Relaxed structures from a DFT study of an N vacancy near the interface of SiO2 on the polar faces of GaN

They can include metastable forms and reference structures, such as a clean host or a free molecule. Learned potentials proposed many of the starting structures, and made any amorphous part.

A periodic cell (Ga158H12N149O146Si66, net moment 1 μB), relaxed in HSE06:
531
Lattice="11.0371 11.4701 0 -11.9201 11.4701 0 0.483 -0.349 25.1699" pbc="T T T"
N 2.301 8.866 0.446
N -3.022 7.221 0.512
N -9.178 8.864 0.457
N -3.462 18.691 0.505
N -6.889 11.125 0.622
N 4.588 11.13 0.617
N -2.104 4.199 0.71
N 3.219 5.748 0.724
N 0.115 6.497 0.725
N -6.071 8.022 0.706
N 5.408 8.024 0.7
N -2.543 15.67 0.714
N 2.776 17.218 0.732
N -0.326 17.966 0.734
N -0.773 9.58 0.833
N -5.676 16.365 0.756
N 5.799 16.365 0.756
N -1.213 21.049 0.839
N -1.173 1.204 0.918
N 1.004 3.483 0.857
N -3.763 10.361 0.854
N 7.716 10.363 0.851
N -10.034 11.943 0.862
N 1.442 11.946 0.857
N -1.614 12.675 0.919
N -4.728 13.408 0.913
N 6.746 13.411 0.908
N 0.562 14.955 0.866
N -7.815 14.204 0.977
N 3.658 14.208 0.978
Ga -7.41 9.36 1.236
Ga 4.069 9.364 1.224
Ga -3.473 5.449 1.268
Ga 1.876 7.078 1.269
Ga -1.23 7.752 1.258
Ga -4.285 8.557 1.334
Ga 7.197 8.557 1.328
Ga -10.453 10.102 1.333
Ga 1.024 10.105 1.323
Ga -3.911 16.922 1.269
Ga 1.434 18.547 1.282
Ga -1.67 19.221 1.263
Ga -2.511 2.448 1.442
Ga 2.758 4.009 1.44
Ga -0.362 4.755 1.366
Ga 4.993 6.215 1.378
Ga -5.165 11.595 1.396
Ga 6.312 11.597 1.391
Ga -8.205 12.366 1.364
Ga 3.27 12.369 1.362
Ga -2.949 13.919 1.449
Ga -0.803 16.227 1.378
Ga 4.547 17.685 1.388
Ga 0.557 1.718 1.504
Ga -2.03 10.904 1.5
Ga 9.449 10.902 1.499
Ga 0.116 13.189 1.509
Ga -6.046 14.669 1.534
Ga 5.427 14.671 1.534
Ga 2.313 15.483 1.455
N -1.24 7.79 3.246
N -7.401 9.328 3.235
N 4.081 9.332 3.223
N -0.344 4.738 3.322
N -3.435 5.511 3.259
N 4.977 6.269 3.317
N 1.888 7.061 3.251
N -4.302 8.548 3.286
N 7.182 8.548 3.283
N 1.011 10.086 3.284
N 6.299 11.605 3.349
N -8.25 12.373 3.341
N 3.224 12.377 3.341
N -0.784 16.21 3.333
N -3.869 16.982 3.264
N 4.527 17.739 3.328
N 1.444 18.529 3.264
N -1.679 19.259 3.254
N 0.572 21.551 3.295
N 0.574 1.692 3.423
N 2.757 3.991 3.372
N -2.073 10.86 3.422
N 9.408 10.858 3.422
N -5.179 11.602 3.354
N 0.131 13.165 3.428
N -2.978 13.924 3.4
N 8.497 13.924 3.392
N -6.061 14.675 3.446
N 5.411 14.677 3.446
N 2.311 15.466 3.386
Ga 3.205 5.785 3.946
Ga 0.108 6.537 3.902
Ga -2.984 7.274 3.939
Ga -6.078 8.061 3.934
Ga 5.403 8.064 3.919
Ga -9.142 8.822 3.95
Ga 2.337 8.831 3.929
Ga -0.748 9.554 3.947
Ga -0.332 18.007 3.919
Ga -3.421 18.745 3.945
Ga -1.201 1.186 4.021
Ga 0.988 3.489 3.995
Ga -2.117 4.257 3.961
Ga -5.178 5.012 3.987
Ga -3.854 10.326 3.976
Ga 7.624 10.33 3.967
Ga -6.945 11.089 3.968
Ga 4.531 11.095 3.961
Ga -10.018 11.861 3.967
Ga 1.457 11.863 3.971
Ga -1.642 12.653 4.03
Ga -4.739 13.382 4.014
Ga 6.735 13.386 4.01
Ga -7.846 14.163 4.004
Ga 3.626 14.167 4.013
Ga 0.544 14.961 4.013
Ga -2.553 15.725 3.974
Ga -5.613 16.481 3.982
Ga 2.756 17.258 3.973
Ga -1.189 21.022 3.955
N 0.985 3.475 5.925
N -2.124 4.259 5.91
N 3.217 5.774 5.891
N 0.113 6.533 5.873
N -2.989 7.287 5.9
N -6.071 8.057 5.906
N 5.411 8.061 5.893
N 2.337 8.84 5.89
N -0.745 9.565 5.899
N -3.857 10.329 5.929
N 7.619 10.337 5.921
N -6.948 11.093 5.931
N 4.529 11.102 5.925
N -10.036 11.863 5.918
N 1.437 11.865 5.923
N -4.757 13.392 5.949
N 6.715 13.4 5.944
N 0.535 14.949 5.943
N -2.556 15.726 5.926
N -5.625 16.482 5.93
N 5.842 16.486 5.934
N 2.758 17.25 5.923
N -0.332 18.003 5.89
N -3.423 18.758 5.915
N 1.892 20.294 5.914
N -1.186 21.034 5.91
N -1.645 12.641 5.975
N 9.831 12.649 5.965
N -7.853 14.173 5.954
N 3.615 14.178 5.962
Ga 2.739 4.004 6.549
Ga -0.346 4.743 6.523
Ga 1.892 7.049 6.496
Ga -1.224 7.8 6.532
Ga -2.078 10.827 6.544
Ga 9.4 10.835 6.532
Ga -2.991 13.931 6.54
Ga 8.481 13.937 6.528
Ga 0.583 1.684 6.558
Ga -3.444 5.52 6.589
Ga 4.971 6.281 6.563
Ga -4.308 8.554 6.572
Ga 7.172 8.562 6.553
Ga -7.385 9.315 6.584
Ga 4.096 9.323 6.566
Ga 1 10.092 6.569
Ga -5.178 11.604 6.57
Ga 6.298 11.613 6.561
Ga -8.279 12.372 6.555
Ga 3.193 12.376 6.557
Ga 0.139 13.158 6.577
Ga -6.072 14.693 6.553
Ga 5.397 14.699 6.558
Ga 2.285 15.476 6.578
Ga -0.783 16.223 6.563
Ga -3.875 16.983 6.59
Ga 4.518 17.751 6.585
Ga 1.428 18.512 6.557
Ga -1.652 19.267 6.556
Ga 0.567 21.562 6.572
N 1.915 7.052 8.422
N 0.595 1.679 8.514
N 2.708 4.017 8.489
N -0.355 4.722 8.465
N 4.978 6.279 8.528
N -1.235 7.801 8.484
N -4.304 8.558 8.536
N 7.177 8.573 8.526
N 4.11 9.324 8.542
N 0.999 10.099 8.543
N -2.061 10.811 8.492
N 9.412 10.833 8.475
N -5.172 11.61 8.525
N 6.304 11.62 8.518
N -8.286 12.38 8.506
N 3.184 12.38 8.506
N 0.149 13.154 8.531
N -3.01 13.929 8.464
N 8.458 13.939 8.453
N -6.083 14.703 8.501
N 5.379 14.707 8.504
N 2.246 15.489 8.517
N -0.794 16.211 8.504
N 4.512 17.746 8.55
N 1.416 18.512 8.499
N -1.67 19.279 8.523
N 0.571 21.576 8.538
N -3.47 5.516 8.551
N -7.378 9.314 8.56
N -3.895 16.984 8.563
Ga 0.143 6.527 8.986
Ga -1.665 12.644 9.01
Ga 9.81 12.664 8.995
Ga -2.126 4.233 9.118
Ga 2.314 8.803 9.129
Ga 7.659 10.361 9.144
Ga -6.948 11.133 9.126
Ga 4.528 11.144 9.116
Ga -4.762 13.419 9.128
Ga 6.704 13.432 9.122
Ga -7.88 14.205 9.055
Ga 3.582 14.209 9.066
Ga -2.541 15.688 9.148
Ga -3.429 18.767 9.117
Ga 0.963 3.47 9.172
Ga 3.199 5.779 9.163
Ga -2.987 7.287 9.193
Ga -6.041 8.027 9.212
Ga 5.439 8.034 9.187
Ga -0.746 9.545 9.197
Ga -3.821 10.341 9.163
Ga -10.023 11.877 9.217
Ga 1.447 11.874 9.224
Ga 0.499 14.949 9.236
Ga -5.668 16.458 9.223
Ga 5.799 16.462 9.24
Ga 2.734 17.249 9.205
Ga -0.345 17.986 9.157
Ga 1.862 20.267 9.16
Ga -1.182 21.05 9.182
N 0.211 6.529 10.848
N -1.697 12.647 10.883
N 9.772 12.699 10.87
N -7.936 14.242 10.939
N 3.521 14.239 10.949
N -2.14 4.224 11.054
N 3.218 5.773 11.085
N 2.356 8.804 11.076
N -3.752 10.363 11.109
N 7.731 10.375 11.094
N -6.961 11.146 11.109
N 4.521 11.158 11.098
N -4.803 13.419 11.077
N 6.666 13.44 11.071
N -2.578 15.666 11.059
N 2.729 17.249 11.131
N -0.367 17.996 11.055
O -3.523 18.759 11.087
N 1.896 20.267 11.111
N 0.888 3.446 11.192
N -2.988 7.272 11.17
N -6.021 8.05 11.229
N 5.466 8.061 11.209
N -0.699 9.481 11.231
N 0.414 14.913 11.234
N -5.71 16.436 11.241
N -1.124 21.073 11.16
N -9.991 11.908 11.273
N 1.476 11.874 11.276
N 5.753 16.432 11.251
Ga -7.38 9.336 11.475
Ga 4.101 9.353 11.453
Ga -0.389 4.855 11.582
Ga 9.527 10.958 11.637
Ga 0.424 1.595 11.678
Ga -1.146 7.599 11.652
Ga -1.951 10.902 11.658
Ga -5.134 11.624 11.698
Ga 6.339 11.649 11.684
Ga -8.175 12.529 11.723
Ga 3.285 12.524 11.727
Ga -0.016 13.053 11.686
Ga -3 13.873 11.66
Ga 8.462 13.911 11.654
Ga -6.204 14.586 11.709
Ga 5.252 14.597 11.717
Ga -3.908 16.859 11.731
Ga 2.705 4.006 11.775
Ga -3.48 5.456 11.769
Ga 1.878 7.005 11.765
Ga 2.227 15.465 11.8
Ga 1.387 18.472 11.838
Ga 4.899 6.27 11.937
Ga -4.23 8.617 11.876
Ga 7.198 8.675 11.876
Ga 1.076 10.038 11.914
Ga -10.387 10.079 11.913
Ga -0.878 16.3 11.947
Ga -1.557 19.283 11.894
Ga 4.438 17.734 11.959
O -0.858 6.063 13.03
O 10.522 11.823 13.144
O -0.948 11.757 13.151
O -7.017 13.519 13.186
O 4.42 13.507 13.196
H 2.714 3.934 13.305
H 1.671 6.927 13.28
H 2.281 15.389 13.328
O -5.266 11.302 13.439
O 6.207 11.307 13.421
O -2.942 13.424 13.421
O 8.498 13.466 13.411
H 1.176 18.395 13.359
O -3.532 16.933 13.463
O -3.275 5.268 13.553
O -4.098 8.924 13.668
O 7.385 8.942 13.654
O -9.972 9.795 13.655
O 1.487 9.75 13.65
O 4.822 6.35 13.757
O 4.362 17.795 13.786
Si -2.038 16.832 14.088
Si -1.855 5.567 14.226
Si -2.064 12.349 14.235
Si 9.392 12.407 14.221
Si -4.399 10.345 14.39
Si 7.08 10.366 14.381
O -2.96 11.08 14.717
O 8.513 11.121 14.699
Si -6.898 13.889 14.789
Si 4.5 13.882 14.8
O -5.741 15.05 14.829
O -1.262 4.247 14.918
O -8.273 8.064 14.859
O 3.203 8.064 14.871
Si -9.052 9.48 14.925
Si 2.399 9.465 14.93
O 5.61 15.083 14.856
O -7.895 10.625 14.964
O 3.55 10.62 14.957
Si 3.972 6.662 15.093
O -1.91 15.545 15.059
Si 3.497 18.115 15.11
O -1.983 18.1 15.158
O 2.848 5.492 15.315
O -1.854 6.8 15.27
O -8.333 14.417 15.303
O 3.056 14.377 15.326
O 2.362 16.949 15.314
O -0.865 1.678 15.424
O -1.271 13.038 15.461
O 1.038 3.475 15.671
O -5.346 10.239 15.712
O 6.117 10.244 15.691
O -6.471 12.658 15.729
O 4.97 12.654 15.727
O 0.519 14.964 15.667
Si -0.535 3.196 15.9
Si 2.543 4.02 15.911
Si 2.032 15.484 15.916
O -4.344 17.206 15.945
O -4.117 5.827 16.013
Si -6.712 11.072 15.98
Si 4.74 11.064 15.966
Si -1.02 14.563 15.962
Si -5.014 15.722 16.123
Si 6.343 15.764 16.134
O 1.548 9.496 16.288
Si -3.134 18.269 16.292
O 1.162 20.978 16.298
Si -2.956 6.909 16.432
O -6.689 6.745 16.529
O 4.866 6.779 16.478
O 8.433 8.387 16.498
O 7.494 14.762 16.647
O -3.277 8.483 16.671
O -3.987 14.643 16.74
O -0.957 9.812 16.856
O -1.323 21.351 16.859
O -6.202 15.914 17.212
O 5.201 15.874 17.281
O -1.099 3.334 17.428
Si 9.111 9.551 17.417
O 2.683 4.096 17.494
Si 0.517 9.538 17.502
Si -2.433 9.606 17.495
O -7.207 10.798 17.493
O 4.238 10.775 17.474
O -1.524 14.666 17.514
O 2.165 15.573 17.5
Si 0.137 21.044 17.511
O 8.135 10.834 17.602
O -3.326 10.938 17.704
Si 5.371 5.924 17.782
O -2.354 6.403 17.844
Si 4.85 17.362 17.84
O -2.647 17.839 17.782
Si -2.631 3.156 17.986
Si -3.062 14.588 18.075
O 0.558 8.127 18.316
O 0.146 19.632 18.325
O -10.455 10.783 18.509
O 0.937 10.753 18.506
O 6.719 6.42 18.579
O -4.852 6.365 18.681
O 8.166 13.202 18.687
Si 2.842 4.851 18.891
O 4.169 5.79 18.855
Si 7.611 11.699 18.888
O -3.33 13.238 18.902
Si 2.323 16.306 18.909
O 3.646 17.247 18.902
Si -3.318 5.898 19.046
O -2.075 9.141 19.009
Si 4.472 11.248 19.006
Si -7.007 11.257 19.031
Si -3.876 11.729 19.026
Si -3.677 17.41 18.966
O -2.502 20.582 18.954
O -3.097 4.286 19.064
O 6.025 11.669 19.08
O -3.502 15.799 19.062
O 1.554 5.781 19.194
O -5.462 11.675 19.173
O 1.05 17.251 19.22
O -7.873 12.602 19.297
O 3.61 12.593 19.289
Si 1.038 7.257 19.6
Si 0.594 18.75 19.612
O 2.988 3.639 19.929
O 2.493 15.085 19.929
O -7.427 10.017 20.013
O 4.062 10.013 20.001
Si -10.671 11.313 20.03
Si 0.782 11.295 20.031
O 8.204 11.033 20.245
O 1.236 12.833 20.24
O 1.688 1.385 20.261
O 2.3 8.018 20.256
Si 9.478 10.052 20.281
Si 2.715 13.532 20.269
Si -8.75 13.552 20.279
O 1.87 19.485 20.272
O -2.833 6.549 20.435
Si -2.005 10.046 20.355
O -3.295 11.006 20.361
O 10.741 11.051 20.393
O -3.245 18.071 20.367
O -0.75 11.055 20.458
O -0.205 7.056 20.647
O -0.641 18.591 20.666
Si 2.901 9.354 20.939
Si -8.582 9.357 20.955
O -9.77 10.448 21.049
O 1.713 10.442 21.03
Si -1.673 7.3 21.283
Si -2.125 18.814 21.264
O -2.415 20.402 21.429
O -1.937 8.889 21.462
O 3.516 13.644 21.664
O -7.954 13.653 21.677
O -6.563 11.513 22.36
O 4.912 11.513 22.353
O -8.221 8.934 22.489
O 3.256 8.929 22.473
O -1.824 6.73 22.818
Si -7.087 12.948 22.82
Si 4.388 12.949 22.811
O -2.287 18.219 22.788
O -5.735 8.962 23.433
O 5.736 8.967 23.431
O 4.932 4.499 23.508
O 1.139 7.651 23.522
O 4.487 15.966 23.513
O 0.696 19.122 23.532
O -1.689 2.241 23.627
O -3.116 4.414 23.648
O -0.414 4.599 23.559
O 2.337 5.05 23.57
O -5.885 13.722 23.59
O -2.128 13.719 23.628
O 5.592 13.722 23.578
O -0.865 16.088 23.56
O 1.894 16.518 23.578
O -4.5 6.575 23.668
O 6.974 6.576 23.662
O 0.678 12.659 23.75
O -3.556 15.895 23.653
O 1.123 1.187 23.754
O 4.275 6.925 23.819
O -3.137 8.644 23.822
O 8.333 8.645 23.821
Si 2.303 8.706 23.785
Ga -5.874 10.701 23.8
O -1.57 10.664 23.843
Ga 5.606 10.707 23.795
O 9.913 10.66 23.846
O -4.131 11.227 23.83
O 7.35 11.229 23.824
O 3.836 18.393 23.826
Si 1.86 20.176 23.798
Ga 0.773 5.902 23.934
Si -2.944 7.059 23.938
O -9.823 10.204 23.888
O 1.662 10.207 23.877
Ga 0.334 17.375 23.943
Si -3.39 18.529 23.927
O -8.221 12.509 23.963
O 3.256 12.514 23.958
Ga -5.315 15.483 23.973
Ga 6.161 15.48 23.974
Ga -0.623 0.9 24.113
Si -1.686 3.777 24.057
Si 3.783 5.395 24.098
Si -5.739 7.562 24.107
Si 5.738 7.566 24.101
Ga -1.067 12.374 24.113
Si -2.126 15.254 24.06
Si 3.34 16.864 24.106
Si -3.032 10.172 24.256
Si 8.448 10.173 24.253
Si -9.604 11.751 24.274
Si 1.874 11.755 24.268
H 1.497 3.078 25.006
H -0.347 9.354 24.989
H 1.058 14.553 25.014
H -0.782 20.822 24.995
H -4.274 13.025 25.059
H 7.199 13.029 25.054
H -7.25 13.871 25.133
H 4.215 13.879 25.134
